Relaxed surfaces of Mo3OsPt2 (Pmma)

Miller indices refer to the conventional cell with roughly a = 4.4 Å, b = 8.2 Å, c = 4.9 Å. A slab's termination, or an adsorbate's site, needn't be the most stable one. Unless it was free, the lattice is the bulk crystal's, which may come from another functional.

A (001) slab (12 Mo, 4 Os and 8 Pt atoms), relaxed in r2SCAN:
24
Lattice="4.4626 0 0 0 8.2785 0 0 0 22.6963" pbc="T T F"
Pt 3.347 1.371 7.392
Pt 3.347 6.907 7.392
Os 3.347 4.139 7.48
Mo 1.116 0 8.047
Mo 1.116 2.857 8.105
Mo 1.116 5.422 8.105
Mo 3.347 0 9.7
Mo 3.347 2.817 9.725
Mo 3.347 5.461 9.725
Pt 1.116 1.361 10.52
Os 1.116 4.139 10.46
Pt 1.116 6.917 10.52
Pt 3.347 1.361 12.177
Os 3.347 4.139 12.236
Pt 3.347 6.917 12.177
Mo 1.116 0 12.996
Mo 1.116 2.817 12.971
Mo 1.116 5.461 12.971
Mo 3.347 0 14.649
Mo 3.347 2.857 14.592
Mo 3.347 5.422 14.592
Os 1.116 4.139 15.216
Pt 1.116 1.371 15.305
Pt 1.116 6.907 15.305

A (001) slab with H2O added as an adsorbate (2 H, 24 Mo, 1 O, 8 Os and 16 Pt atoms), relaxed in r2SCAN with the first 24 atoms held:
51
Lattice="-8.9252 0 0 -4.4626 -8.2785 0 0 0 22.6963" pbc="T T F"
Pt -10.041 -6.907 6.142
Pt -5.578 -6.907 6.142
Pt -5.578 -1.371 6.142
Pt -1.116 -1.371 6.142
Os -10.041 -4.139 6.23
Os -5.578 -4.139 6.23
Mo -7.81 0 6.797
Mo -3.347 0 6.797
Mo -7.81 -5.422 6.855
Mo -3.347 -5.422 6.855
Mo -7.81 -2.857 6.855
Mo -3.347 -2.857 6.855
Mo -10.041 -5.461 8.475
Mo -5.578 -5.461 8.475
Mo -10.041 -2.817 8.475
Mo -5.578 -2.817 8.475
Mo -5.578 0 8.45
Mo -1.116 0 8.45
Os -7.81 -4.139 9.21
Os -3.347 -4.139 9.21
Pt -12.272 -6.917 9.27
Pt -7.81 -6.917 9.27
Pt -7.81 -1.361 9.27
Pt -3.347 -1.361 9.27
Pt -10.053 -6.917 10.927
Pt -5.58 -6.918 10.928
Pt -5.58 -1.361 10.928
Pt -1.127 -1.362 10.928
Os -10.039 -4.14 10.987
Os -5.564 -4.139 10.984
Mo -7.818 -8.269 11.738
Mo -7.826 -5.466 11.713
Mo -3.366 -5.448 11.733
Mo -7.828 -2.812 11.715
Mo -3.365 -2.834 11.734
Mo -7.818 -0.008 11.742
Mo -9.993 -5.427 13.333
Mo -5.545 -5.42 13.342
Mo -9.994 -2.855 13.336
Mo -5.549 -2.855 13.343
Mo -5.553 0 13.402
Mo -1.096 -0.003 13.402
Pt -12.244 -6.917 14.048
Os -7.815 -4.142 13.961
Os -3.383 -4.139 14.022
Pt -3.32 -1.362 14.049
Pt -7.781 -6.905 14.054
Pt -7.782 -1.375 14.054
H -10.84 -4.35 16.281
O -2.849 -4.09 16.281
H -2.848 -3.149 16.507

A (001) slab with H2O added as an adsorbate (2 H, 24 Mo, 1 O, 8 Os and 16 Pt atoms), relaxed in r2SCAN with the first 24 atoms held:
51
Lattice="-8.9252 0 0 -4.4626 -8.2785 0 0 0 22.6963" pbc="T T F"
Pt -10.041 -6.907 6.142
Pt -5.578 -6.907 6.142
Pt -5.578 -1.371 6.142
Pt -1.116 -1.371 6.142
Os -10.041 -4.139 6.23
Os -5.578 -4.139 6.23
Mo -7.81 0 6.797
Mo -3.347 0 6.797
Mo -7.81 -5.422 6.855
Mo -3.347 -5.422 6.855
Mo -7.81 -2.857 6.855
Mo -3.347 -2.857 6.855
Mo -10.041 -5.461 8.475
Mo -5.578 -5.461 8.475
Mo -10.041 -2.817 8.475
Mo -5.578 -2.817 8.475
Mo -5.578 0 8.45
Mo -1.116 0 8.45
Os -7.81 -4.139 9.21
Os -3.347 -4.139 9.21
Pt -12.272 -6.917 9.27
Pt -7.81 -6.917 9.27
Pt -7.81 -1.361 9.27
Pt -3.347 -1.361 9.27
Pt -10.041 -6.917 10.926
Pt -5.578 -6.923 10.938
Pt -5.578 -1.361 10.927
Pt -1.116 -1.356 10.938
Os -10.041 -4.134 10.984
Os -5.578 -4.144 10.984
Mo -7.81 -5.46 11.715
Mo -3.346 -5.456 11.708
Mo -7.809 -2.823 11.707
Mo -3.348 -2.818 11.715
Mo -7.816 0 11.749
Mo -3.342 0 11.745
Mo -10.041 -5.394 13.339
Mo -5.575 -5.429 13.335
Mo -5.579 -2.884 13.339
Mo -10.038 -2.849 13.335
Mo -5.584 0 13.389
Mo -1.122 0 13.469
Pt -12.228 -6.891 14.046
Pt -7.853 -6.89 14.043
Os -7.81 -4.136 13.962
Os -3.347 -4.142 13.963
Pt -7.765 -1.387 14.046
Pt -3.39 -1.387 14.042
O -5.648 -8.274 15.81
H -5.113 -7.496 16.036
H -0.638 -0.767 16.035

A (001) slab with NH3 added as an adsorbate (3 H, 24 Mo, 1 N, 8 Os and 16 Pt atoms), relaxed in r2SCAN with the first 24 atoms held:
52
Lattice="-8.9252 0 0 -4.4626 -8.2785 0 0 0 22.6963" pbc="T T F"
Pt -10.041 -6.907 6.142
Pt -5.578 -6.907 6.142
Pt -5.578 -1.371 6.142
Pt -1.116 -1.371 6.142
Os -10.041 -4.139 6.23
Os -5.578 -4.139 6.23
Mo -7.81 0 6.797
Mo -3.347 0 6.797
Mo -7.81 -5.422 6.855
Mo -3.347 -5.422 6.855
Mo -7.81 -2.857 6.855
Mo -3.347 -2.857 6.855
Mo -10.041 -5.461 8.475
Mo -5.578 -5.461 8.475
Mo -10.041 -2.817 8.475
Mo -5.578 -2.817 8.475
Mo -5.578 0 8.45
Mo -1.116 0 8.45
Os -7.81 -4.139 9.21
Os -3.347 -4.139 9.21
Pt -12.272 -6.917 9.27
Pt -7.81 -6.917 9.27
Pt -7.81 -1.361 9.27
Pt -3.347 -1.361 9.27
Pt -10.053 -6.917 10.928
Pt -5.58 -6.918 10.929
Pt -5.58 -1.361 10.928
Pt -1.128 -1.362 10.928
Os -10.04 -4.139 10.989
Os -5.565 -4.139 10.984
Mo -7.819 -8.268 11.739
Mo -7.827 -5.469 11.713
Mo -3.364 -5.445 11.731
Mo -7.827 -2.81 11.713
Mo -3.364 -2.833 11.73
Mo -7.819 -0.011 11.739
Mo -9.998 -5.423 13.338
Mo -5.544 -5.423 13.343
Mo -9.998 -2.856 13.338
Mo -5.543 -2.856 13.343
Mo -10.017 -8.278 13.404
Mo -1.091 0 13.404
Pt -12.243 -6.921 14.047
Os -7.812 -4.139 13.957
Os -3.384 -4.139 14.043
Pt -3.317 -1.357 14.047
Pt -7.782 -6.902 14.055
Pt -7.782 -1.377 14.055
N -3.05 -4.144 16.258
H -10.98 -4.146 16.455
H -3.465 -4.97 16.676
H -3.463 -3.32 16.679

A (001) slab with NH3 added as an adsorbate (3 H, 24 Mo, 1 N, 8 Os and 16 Pt atoms), relaxed in r2SCAN with the first 24 atoms held:
52
Lattice="-8.9252 0 0 -4.4626 -8.2785 0 0 0 22.6963" pbc="T T F"
Pt -10.041 -6.907 6.142
Pt -5.578 -6.907 6.142
Pt -5.578 -1.371 6.142
Pt -1.116 -1.371 6.142
Os -10.041 -4.139 6.23
Os -5.578 -4.139 6.23
Mo -7.81 0 6.797
Mo -3.347 0 6.797
Mo -7.81 -5.422 6.855
Mo -3.347 -5.422 6.855
Mo -7.81 -2.857 6.855
Mo -3.347 -2.857 6.855
Mo -10.041 -5.461 8.475
Mo -5.578 -5.461 8.475
Mo -10.041 -2.817 8.475
Mo -5.578 -2.817 8.475
Mo -5.578 0 8.45
Mo -1.116 0 8.45
Os -7.81 -4.139 9.21
Os -3.347 -4.139 9.21
Pt -12.272 -6.917 9.27
Pt -7.81 -6.917 9.27
Pt -7.81 -1.361 9.27
Pt -3.347 -1.361 9.27
Pt -10.041 -6.917 10.926
Pt -5.578 -6.925 10.939
Pt -5.578 -1.362 10.927
Pt -1.115 -1.353 10.939
Os -10.041 -4.132 10.983
Os -5.578 -4.147 10.983
Mo -7.81 -5.458 11.708
Mo -3.347 -5.457 11.706
Mo -7.81 -2.822 11.706
Mo -3.347 -2.821 11.708
Mo -3.341 0 11.749
Mo -7.815 0 11.751
Mo -10.042 -5.382 13.338
Mo -5.578 -5.438 13.332
Mo -5.579 -2.896 13.338
Mo -10.041 -2.84 13.332
Mo -5.58 0.001 13.387
Mo -1.115 0.001 13.511
Pt -12.215 -6.887 14.045
Pt -7.868 -6.889 14.044
Os -7.809 -4.14 13.961
Os -3.347 -4.139 13.961
Pt -7.752 -1.392 14.045
Pt -3.406 -1.391 14.043
N -5.565 -8.272 15.824
H -5.983 -7.421 16.185
H -1.624 -0.787 16.185
H -0.148 -0.055 16.172
